Relaxed structures: Aea2 Si2CN4(100) on P3121 GaAsO4(01-12)

2 cells of Si2CN4(100) on 1 of GaAsO4(01-12), with [001] along [2-1-10]; the film is strained by +2.3% and +1.9% in the plane and −1.5% along its normal. The learned potential PET-MAD placed the film on the substrate, for up to three pairs of terminations. DFT then relaxed up to 6 Å on each side of the interface, with the rest of the substrate held and the rest of the film rigid, and the same atoms of each slab alone.

The interface (18 As, 14 C, 18 Ga, 56 N, 72 O and 28 Si atoms), relaxed in r2SCAN+rVV10:
206
Lattice="4.9258 0 0 0 14.2574 0 0 0 51.2" pbc="T T F"
O 3.5 9.54 6.603
O 4.348 3.028 6.806
O 4.255 0.207 7.347
O 1.82 7.431 7.304
O 1.969 4.442 7.783
As 2.764 8.754 7.795
As 3.611 4.113 7.919
O 4.353 5.613 7.942
O 2.089 12.904 7.919
Ga 4.755 1.777 8.153
O 4.473 11.758 8.237
Ga 1.178 6.071 8.269
As 3.688 13.233 8.327
Ga 1.285 11.439 8.628
O 1.647 9.729 8.738
O 3.76 8.214 9.102
O 3.791 2.99 9.223
O 1.172 1.303 9.331
O 3.817 13.797 9.921
O 1.324 6.549 10.05
O 1.691 11.88 10.642
O 4.203 4.917 10.794
Ga 3.58 8.741 10.815
As 1.05 1.697 10.991
O 4.439 10.4 11.155
O 1.795 3.166 11.289
As 0.291 6.144 11.311
Ga 2.761 13.332 11.319
O 1.924 9.167 11.499
O 4.407 1.822 11.577
Ga 3.562 3.468 11.686
As 1.092 10.605 11.675
O 1.708 0.421 11.893
O 4.231 7.393 11.88
O 1.287 5.69 12.583
O 3.792 12.87 12.737
O 1.329 11.101 13.279
O 3.75 4.023 13.433
O 1.768 2.32 14.136
O 4.171 9.292 14.123
Ga 1.099 6.245 14.33
As 3.555 13.366 14.341
O 4.292 0.614 14.593
As 2.742 3.58 14.717
O 1.931 7.856 14.664
Ga 0.264 10.709 14.717
O 4.292 6.546 14.841
O 1.931 13.562 14.769
Ga 1.099 0.915 15.103
As 3.555 8.052 15.093
O 1.768 4.84 15.297
O 4.171 12.126 15.311
O 3.75 3.137 16
O 1.329 10.317 16.155
O 3.792 8.548 16.697
O 1.287 1.47 16.851
O 1.708 6.739 17.541
O 4.231 14.025 17.554
Ga 3.562 3.692 17.748
As 1.092 10.813 17.759
O 1.829 12.319 18.011
As 0.279 1.027 18.135
O 4.394 5.303 18.082
Ga 2.727 8.156 18.135
O 4.394 11.009 18.187
O 1.829 3.994 18.259
As 1.092 5.499 18.511
Ga 3.562 12.62 18.521
O 4.231 2.288 18.715
O 1.708 9.573 18.729
O 1.287 0.585 19.418
O 3.792 7.764 19.573
O 1.329 5.995 20.114
O 3.75 13.175 20.269
O 4.171 4.187 20.958
O 1.768 11.472 20.972
Ga 1.099 1.137 21.168
As 3.588 8.256 21.173
O 4.338 9.75 21.406
O 1.946 2.737 21.458
Ga 0.268 5.586 21.546
As 2.738 12.73 21.547
O 1.978 8.465 21.618
O 4.301 1.453 21.676
As 3.553 2.948 21.907
Ga 1.133 10.058 21.932
O 4.2 7.015 22.127
O 1.772 13.985 22.122
O 3.682 12.247 22.858
O 1.284 5.146 22.993
O 3.756 3.487 23.485
O 1.275 10.635 23.687
O 1.653 1.669 24.349
O 4.195 8.899 24.288
As 1.113 5.688 24.579
Ga 3.599 12.8 24.607
O 4.551 0.07 24.797
O 1.889 7.165 24.751
Ga 2.722 3.06 24.925
As 0.248 10.107 24.91
O 4.45 5.937 25.077
As 1.126 0.476 25.412
Ga 3.571 7.53 25.389
O 2.034 13.301 25.415
O 1.757 4.483 25.567
O 4.302 11.384 25.575
O 1.251 9.442 26.096
O 3.755 2.322 26.156
N 1.047 1.129 27.091
N 3.501 8.3 27.099
Si 4.499 2.05 27.515
Si 2.055 9.144 27.499
N 2.296 10.676 28.195
N 4.829 3.545 28.273
C 4.579 4.734 28.257
N 4.335 5.916 28.295
C 2.066 11.86 28.27
Si 1.966 0.471 28.429
Si 4.39 7.627 28.4
N 1.839 13.037 28.407
N 3.606 0.971 28.55
N 1.113 8.125 28.536
N 1.143 1.089 29.829
N 3.595 8.188 29.846
Si 1.919 7.767 30.048
Si 4.402 0.632 30.064
N 1.748 6.126 30.466
N 4.255 13.252 30.505
C 1.778 4.924 30.605
C 4.253 12.046 30.611
N 4.21 10.845 30.728
N 1.769 3.728 30.758
Si 1.935 2.06 31.046
Si 4.389 9.175 31.041
N 3.613 1.655 31.212
N 1.145 8.787 31.21
N 1.152 1.654 32.546
N 3.615 8.783 32.546
Si 4.391 2.047 32.709
Si 1.928 9.176 32.709
N 4.169 3.715 33.041
N 1.706 10.844 33.041
C 4.192 4.907 33.219
C 1.729 12.035 33.219
N 4.165 6.099 33.395
N 1.702 13.227 33.395
Si 1.928 0.638 33.725
Si 4.391 7.766 33.725
N 3.614 1.031 33.889
N 1.151 8.16 33.889
N 1.149 1.031 35.228
N 3.611 8.16 35.228
Si 4.389 0.639 35.394
Si 1.926 7.768 35.394
N 1.698 6.1 35.724
N 4.161 13.229 35.724
C 1.72 4.909 35.901
C 4.183 12.037 35.901
N 1.701 3.717 36.082
N 4.164 10.845 36.082
Si 1.926 2.048 36.406
Si 4.389 9.176 36.406
N 3.613 1.659 36.57
N 1.15 8.787 36.57
N 1.152 1.654 37.913
N 3.615 8.783 37.913
Si 4.391 2.047 38.075
Si 1.928 9.176 38.075
N 4.169 3.715 38.407
N 1.706 10.844 38.407
C 4.192 4.907 38.585
C 1.729 12.035 38.585
N 4.165 6.099 38.761
N 1.702 13.227 38.761
Si 1.928 0.638 39.091
Si 4.391 7.766 39.091
N 3.614 1.031 39.255
N 1.151 8.16 39.255
N 1.144 1.046 40.588
N 3.607 8.175 40.588
Si 4.388 0.645 40.759
Si 1.925 7.774 40.759
N 1.714 6.105 41.127
N 4.177 13.234 41.127
C 1.739 4.91 41.312
C 4.202 12.039 41.312
N 1.712 3.716 41.51
N 4.175 10.844 41.51
Si 1.923 2.043 41.787
Si 4.386 9.172 41.787
N 3.61 1.643 41.941
N 1.147 8.772 41.941
N 1.143 1.508 43.279
N 3.606 8.636 43.279
Si 4.37 1.832 43.536
Si 1.907 8.961 43.536
N 4.265 3.53 43.915
N 1.802 10.659 43.915
Si 2.162 0.361 44.045
C 4.193 4.718 43.978
N 4.025 5.934 44.024
Si 4.625 7.49 44.045
C 1.73 11.847 43.978
N 1.562 13.063 44.024
N 3.619 0.784 44.595
N 1.156 7.913 44.595

The strained slab of Aea2 Si2CN4(100) alone (14 C, 56 N and 28 Si atoms), relaxed in r2SCAN+rVV10:
98
Lattice="4.9258 0 0 0 14.2574 0 0 0 30.72" pbc="T T F"
N 1.15 1.868 6.651
N 3.613 8.996 6.651
Si 4.622 2.32 7.186
N 4.052 3.88 7.175
Si 2.159 9.449 7.186
N 1.589 11.009 7.175
C 4.187 5.095 7.261
N 4.259 6.285 7.346
C 1.725 12.224 7.261
N 1.796 13.413 7.346
Si 1.908 0.848 7.726
Si 4.371 7.976 7.727
N 3.607 1.187 7.985
N 1.145 8.316 7.985
N 1.148 1.042 9.319
N 3.611 8.17 9.319
Si 4.387 0.643 9.471
Si 1.924 7.772 9.471
N 1.698 6.1 9.749
N 4.161 13.229 9.749
C 1.73 4.904 9.947
C 4.193 12.033 9.947
N 1.715 3.708 10.138
N 4.178 10.837 10.138
Si 1.925 2.038 10.501
Si 4.388 9.167 10.501
N 3.609 1.637 10.672
N 1.146 8.765 10.672
N 1.15 1.65 12.006
N 3.613 8.779 12.006
Si 4.388 2.043 12.169
Si 1.926 9.172 12.169
N 4.167 3.712 12.5
N 1.704 10.84 12.5
C 4.19 4.903 12.678
C 1.727 12.032 12.678
N 4.163 6.095 12.855
N 1.7 13.224 12.855
Si 1.926 0.634 13.184
Si 4.388 7.763 13.184
N 3.612 1.028 13.348
N 1.149 8.156 13.348
N 1.147 1.028 14.688
N 3.609 8.156 14.688
Si 4.387 0.635 14.854
Si 1.924 7.764 14.854
N 1.696 6.096 15.184
N 4.159 13.225 15.184
C 1.718 4.905 15.361
C 4.181 12.034 15.361
N 1.699 3.713 15.542
N 4.162 10.842 15.542
Si 1.924 2.044 15.866
Si 4.387 9.173 15.866
N 3.611 1.655 16.03
N 1.148 8.784 16.03
N 1.15 1.65 17.372
N 3.613 8.779 17.372
Si 4.388 2.043 17.535
Si 1.926 9.172 17.535
N 4.167 3.712 17.867
N 1.704 10.84 17.867
C 4.19 4.903 18.045
C 1.727 12.032 18.045
N 4.163 6.095 18.221
N 1.7 13.224 18.221
Si 1.926 0.634 18.551
Si 4.388 7.763 18.551
N 3.612 1.028 18.714
N 1.149 8.156 18.714
N 1.142 1.042 20.048
N 3.605 8.171 20.048
Si 4.386 0.641 20.219
Si 1.923 7.77 20.219
N 1.712 6.101 20.587
N 4.175 13.23 20.587
C 1.737 4.907 20.771
C 4.199 12.035 20.771
N 1.71 3.712 20.969
N 4.173 10.841 20.969
Si 1.921 2.039 21.247
Si 4.384 9.168 21.247
N 3.608 1.639 21.401
N 1.145 8.768 21.401
N 1.141 1.504 22.738
N 3.604 8.633 22.738
Si 4.368 1.829 22.996
Si 1.905 8.957 22.996
N 4.263 3.526 23.374
C 4.191 4.714 23.438
N 1.8 10.655 23.374
C 1.728 11.843 23.438
Si 2.16 0.357 23.505
N 4.023 5.93 23.483
Si 4.623 7.486 23.505
N 1.56 13.059 23.483
N 3.617 0.781 24.054
N 1.154 7.91 24.054
